Relaxed surfaces of Sb2Be2O7 (P-1)

Miller indices refer to the conventional cell with roughly a = 5.0 Å, b = 5.1 Å, c = 4.7 Å, alpha = 99.6°, beta = 100.0°, gamma = 100.9°. A slab's termination, or an adsorbate's site, needn't be the most stable one. Unless it was free, the lattice is the bulk crystal's, which may come from another functional.

A (001) slab (6 Be, 21 O and 6 Sb atoms), relaxed in PBEsol:
33
Lattice="5.0445 0 0 -0.9097 4.9872 0 0 0 27.6115" pbc="T T F"
O -0.185 4.502 7.461
Be -0.133 3.037 7.777
O 3.795 1.856 8.036
O 1.128 2.275 8.337
Sb 0.104 0.59 8.892
O 3.042 4.204 9.472
Sb 2.611 2.345 9.682
O 1.7 0.524 10.102
O 4.282 1.663 10.51
O 1.525 3.005 11.145
Be 0.993 4.527 11.418
Be 0.105 2.404 11.681
O -0.466 3.914 11.94
O 2.767 0.334 12.587
O 0.313 1.422 12.977
Sb 3.537 4.625 13.405
O 2.718 2.961 13.806
Sb 1.899 1.298 14.206
O 0.078 4.5 14.635
O 3.578 0.601 15.025
O 0.858 2.008 15.672
Be 0.286 3.518 15.93
Be 4.443 1.395 16.193
O 3.91 2.917 16.467
O 1.153 4.259 17.101
O 4.645 0.411 17.51
Sb 2.825 3.577 17.929
O 2.394 1.718 18.14
Sb 1.197 0.345 18.719
O 4.308 3.647 19.275
O 1.641 4.066 19.576
Be 0.524 2.885 19.835
O 0.576 1.42 20.151

A (103) slab (16 Be, 56 O and 16 Sb atoms), relaxed in PBEsol:
88
Lattice="5.0694 0 0 1.8461 16.4019 0 0 0 26.7034" pbc="T T F"
O 4.548 0.183 7.136
O 1.929 2.052 7.386
Be 3.234 0.851 7.662
Sb 0.615 0.929 8.45
O 4.055 16.138 8.377
O 5.44 11.883 8.515
O 4.037 2.069 8.569
O 1.214 4.611 8.675
O 3.023 13.491 8.686
Be 3.987 12.143 8.785
Sb 2.554 3.319 8.885
O 3.027 11.24 9.642
O 3.75 4.574 9.713
Sb 1.53 12.606 9.823
Be 5.37 4.946 9.909
O 1.587 2.028 9.986
O 1.765 8.918 10.04
Sb 3.719 14.918 9.987
O 2.061 16.164 10.034
O 4.896 6.541 10.099
O 5.455 14.126 10.061
Be 3.453 6.019 10.28
O 2.286 6.438 11.19
O 2.728 13.671 11.2
O 4.527 16.203 11.204
Be 4.282 0.125 11.309
Be 2.323 1.368 11.308
Sb 5.788 7.841 11.253
O 4.306 9.012 11.27
Sb 2.739 10.096 11.297
O 3.926 1.77 11.389
O 0.781 4.273 11.401
O 6.201 11.425 11.396
O 3.623 11.386 12.447
O 1.357 1.727 12.555
Sb 4.829 3.019 12.568
O 3.355 4.228 12.571
O 1.805 8.906 12.642
Be 3.271 12.984 12.578
Be 5.206 11.718 12.668
O 6.753 15.904 12.719
Sb 1.835 5.365 12.827
O 4.85 13.356 12.766
O 5.336 6.67 12.851
O 2.752 6.637 13.938
O 2.266 13.323 13.852
Sb 5.767 14.628 13.876
O 0.849 4.089 13.985
Be 2.396 8.275 14.036
Sb 0.927 0.572 14.135
O 4.399 1.864 14.148
Be 4.331 7.009 14.126
O 5.797 11.087 14.061
O 4.247 15.765 14.133
O 3.979 8.607 14.257
O 1.83 1.821 15.314
O 1.401 8.568 15.307
O 6.821 15.72 15.302
Be 3.433 2.223 15.395
Be 1.474 3.466 15.394
Sb 4.863 9.897 15.406
O 3.296 10.981 15.433
O 3.075 3.791 15.499
O 4.874 6.322 15.503
Sb 1.814 12.152 15.45
O 5.316 13.555 15.514
Be 4.148 13.974 16.423
O 2.147 5.867 16.642
O 2.706 13.452 16.605
O 4.169 1.563 16.717
O 0.472 3.83 16.669
Sb 3.883 5.075 16.716
O 5.837 11.075 16.663
Be 2.232 15.047 16.795
Sb 1.002 7.387 16.88
O 3.852 15.419 16.991
O 4.575 8.753 17.062
Sb 3.201 0.272 17.819
Be 3.615 7.85 17.918
O 4.579 6.502 18.017
O 6.388 15.382 18.028
O 1.719 1.522 18.134
O 2.162 8.111 18.189
Sb 5.141 2.662 18.254
O 3.547 3.855 18.326
Be 2.522 2.741 19.042
O 3.827 1.539 19.318
O 1.208 3.408 19.568

A (101) slab (8 Be, 28 O and 8 Sb atoms), relaxed in PBEsol:
44
Lattice="5.0694 0 0 0.0357 7.386 0 0 0 25.8299" pbc="T T F"
O 0.898 6.519 7.205
O 0.499 1.958 7.559
Sb 1.76 0.663 8.13
O 3.995 4.194 8.081
O 3.392 6.967 8.161
O 2.925 2.185 8.515
Be 4.522 2.6 8.513
Be 2.553 3.715 8.461
Sb 4.861 5.835 8.657
O 1.406 4.533 9.149
O 0.853 7.313 9.697
O 4.965 2.577 10.178
O 4.428 5.341 10.596
O 3.035 0.254 11.124
Sb 0.938 4.117 11.059
Be 1.483 7.222 11.188
O 2.461 2.987 11.281
Sb 3.933 1.864 11.721
O 1.855 5.699 11.701
Be 3.443 6.119 11.658
O 0.455 0.644 12.201
O 5.007 3.404 12.625
O 4.044 6.053 13.205
O 3.49 1.426 13.629
Sb 0.012 0.206 14.109
O 2.126 3.758 14.129
Be 0.538 3.337 14.172
O 1.521 6.469 14.549
Be 2.498 2.235 14.642
O 0.91 1.816 14.706
Sb 3.043 5.339 14.771
O 4.622 4.115 15.234
O 4.086 6.879 15.652
O 3.129 2.143 16.133
O 2.575 4.923 16.681
Sb 4.19 3.621 17.173
Be 4.528 6.857 17.317
O 1.056 7.271 17.315
Be 1.428 5.741 17.369
Sb 2.186 1.408 17.699
O 0.589 2.489 17.669
O 5.055 5.262 17.749
O 3.447 0.113 18.27
O 3.084 2.938 18.625

A (1-11) slab (8 Be, 28 O and 8 Sb atoms), relaxed in PBEsol:
44
Lattice="6.2324 0 0 -2.1065 6.1263 0 0 0 25.6114" pbc="T T F"
O 1.739 4.97 7.177
O 2.679 2.388 7.831
O 5.225 1.187 7.86
O -0.548 6.065 7.866
Sb 3.425 0.612 7.979
Be -0.799 4.606 8.363
Be 0.109 0.342 8.578
Sb 2.215 3.99 8.802
O 0.186 3.507 8.861
O 3.985 4.782 8.864
O 1.576 5.8 9.699
O 0.506 0.967 10.111
Sb -0.054 2.813 10.724
O 1.981 3.242 10.664
O 4.374 2.081 10.752
Be 4.041 0.469 11.043
O -0.643 4.535 11.27
Be 3.07 2.467 11.647
Sb 0.942 0.129 11.885
O 2.73 0.863 11.928
O 3.063 5.764 11.877
O 0.38 2.01 12.52
O 3.342 3.219 13.091
O 0.992 4.366 13.683
Sb 2.78 5.1 13.727
O -1.447 5.592 13.735
Be 0.652 2.762 13.965
O 4.366 0.695 14.342
Be -0.319 4.761 14.568
O 1.742 1.987 14.947
Sb 3.777 2.417 14.887
O -0.652 3.149 14.86
O 3.216 4.263 15.5
O 0.04 5.556 15.912
O 5.97 0.448 16.747
O 3.536 1.723 16.75
Sb 1.508 1.24 16.809
Be 3.614 4.888 17.034
Be 4.522 0.624 17.248
Sb 0.298 4.618 17.632
O 2.164 5.291 17.745
O 1.043 2.841 17.78
O 4.73 4.042 17.752
O 1.984 0.26 18.434
